Relaxed structures: I4/mmm Hf3Te2(001) on Fm-3m NaBr(100)

5 cells of Hf3Te2(001) on 4 of NaBr(100), with [120] along [011]; the film is strained by +1.2% and +1.2% in the plane and −0.5% along its normal. The learned potential PET-MAD placed the film on the substrate, for up to three pairs of terminations. DFT then relaxed up to 6 Å on each side of the interface, with the rest of the substrate held and the rest of the film rigid, and the same atoms of each slab alone.

The interface (28 Br, 30 Hf, 28 Na and 20 Te atoms), relaxed in r2SCAN+rVV10:
106
Lattice="8.3299 0 0 0 8.3299 0 0 0 50.4" pbc="T T F"
Br 2.084 2.077 7.053
Br 6.249 2.077 7.053
Br 2.084 6.242 7.053
Br 6.249 6.242 7.053
Na 0.003 4.162 7.182
Na 4.168 4.162 7.182
Na 0.003 8.327 7.182
Na 4.168 8.327 7.182
Na 2.091 2.085 10.044
Na 6.256 2.085 10.044
Na 2.091 6.25 10.044
Na 6.256 6.25 10.044
Br 0 4.162 10.081
Br 4.165 4.162 10.081
Br 0 8.327 10.081
Br 4.165 8.327 10.081
Na 0 0 13.014
Na 4.165 0 13.014
Br 2.083 2.083 13.014
Br 6.247 2.083 13.014
Na 0 4.165 13.014
Na 4.165 4.165 13.014
Br 2.083 6.247 13.014
Br 6.247 6.247 13.014
Br 0 0 15.959
Br 4.165 0 15.959
Na 2.083 2.083 15.959
Na 6.247 2.083 15.959
Br 0 4.165 15.959
Br 4.165 4.165 15.959
Na 2.083 6.247 15.959
Na 6.247 6.247 15.959
Na 0 0 18.904
Na 4.165 0 18.904
Br 2.083 2.083 18.904
Br 6.247 2.083 18.904
Na 0 4.165 18.904
Na 4.165 4.165 18.904
Br 2.083 6.247 18.904
Br 6.247 6.247 18.904
Br 0 0.002 21.832
Br 4.164 0.002 21.835
Br 0 4.166 21.835
Br 4.164 4.165 21.833
Na 2.08 2.085 21.864
Na 6.247 2.081 21.863
Na 6.25 6.248 21.859
Na 2.082 6.252 21.862
Na 4.154 4.168 24.738
Na 8.323 8.329 24.747
Na 4.156 0.006 24.755
Br 2.045 2.108 24.816
Br 6.216 2.054 24.806
Na 8.32 4.164 24.755
Br 6.271 6.225 24.795
Br 2.1 6.28 24.804
Te 3.428 1.644 28.342
Te 6.753 3.317 28.344
Te 1.755 4.969 28.345
Te 5.079 6.642 28.347
Te 0.089 8.307 28.314
Hf 5.924 0.813 29.647
Hf 0.924 2.472 29.646
Hf 7.583 5.813 29.649
Hf 2.581 7.473 29.648
Hf 4.254 4.142 29.657
Hf 3.424 1.64 31.333
Hf 6.756 3.315 31.334
Hf 1.751 4.97 31.334
Hf 5.082 6.646 31.334
Hf 0.087 8.308 31.327
Hf 5.919 0.811 33.033
Hf 0.921 2.477 33.033
Hf 4.253 4.143 33.033
Hf 7.585 5.809 33.033
Hf 2.587 7.475 33.033
Te 3.417 1.642 34.336
Te 6.749 3.308 34.336
Te 1.752 4.974 34.336
Te 5.083 6.64 34.336
Te 0.086 8.306 34.336
Te 5.916 0.809 37.422
Te 0.918 2.475 37.422
Te 4.25 4.141 37.422
Te 7.582 5.807 37.422
Te 2.584 7.473 37.422
Hf 3.421 1.642 38.726
Hf 6.753 3.308 38.726
Hf 1.755 4.974 38.726
Hf 5.087 6.64 38.726
Hf 0.089 8.306 38.726
Hf 5.92 0.809 40.408
Hf 0.923 2.474 40.408
Hf 4.255 4.141 40.408
Hf 7.587 5.806 40.408
Hf 2.589 7.473 40.408
Hf 3.422 1.642 42.078
Hf 6.754 3.308 42.078
Hf 1.756 4.974 42.078
Hf 5.088 6.64 42.078
Hf 0.09 8.306 42.078
Te 5.922 0.808 43.386
Te 0.924 2.474 43.386
Te 4.256 4.14 43.386
Te 7.588 5.806 43.386
Te 2.59 7.472 43.386

The strained slab of I4/mmm Hf3Te2(001) alone (30 Hf and 20 Te atoms), relaxed in r2SCAN+rVV10:
50
Lattice="8.3299 0 0 0 8.3299 0 0 0 28.8" pbc="T T F"
Te 3.418 1.645 6.862
Te 6.75 3.31 6.862
Te 1.752 4.976 6.862
Te 5.084 6.642 6.862
Te 0.086 8.309 6.862
Hf 5.917 0.811 8.176
Hf 0.919 2.477 8.176
Hf 4.251 4.143 8.176
Hf 7.583 5.809 8.176
Hf 2.585 7.475 8.176
Hf 3.418 1.644 9.857
Hf 6.75 3.311 9.857
Hf 1.751 4.976 9.857
Hf 5.084 6.643 9.857
Hf 0.086 8.308 9.857
Hf 5.917 0.812 11.555
Hf 0.919 2.478 11.555
Hf 4.251 4.144 11.555
Hf 7.583 5.81 11.555
Hf 2.585 7.476 11.555
Te 3.415 1.643 12.858
Te 6.747 3.309 12.858
Te 1.749 4.975 12.858
Te 5.081 6.641 12.858
Te 0.083 8.307 12.858
Te 5.914 0.81 15.944
Te 0.916 2.476 15.944
Te 4.248 4.142 15.944
Te 7.58 5.808 15.944
Te 2.582 7.474 15.944
Hf 3.418 1.643 17.248
Hf 6.75 3.309 17.248
Hf 1.752 4.975 17.248
Hf 5.085 6.641 17.248
Hf 0.087 8.307 17.248
Hf 5.918 0.809 18.93
Hf 0.92 2.475 18.93
Hf 4.252 4.141 18.93
Hf 7.584 5.807 18.93
Hf 2.586 7.473 18.93
Hf 3.42 1.643 20.6
Hf 6.752 3.309 20.6
Hf 1.754 4.975 20.6
Hf 5.086 6.641 20.6
Hf 0.088 8.307 20.6
Te 5.92 0.808 21.908
Te 0.922 2.474 21.908
Te 4.254 4.141 21.908
Te 7.585 5.806 21.908
Te 2.588 7.472 21.908
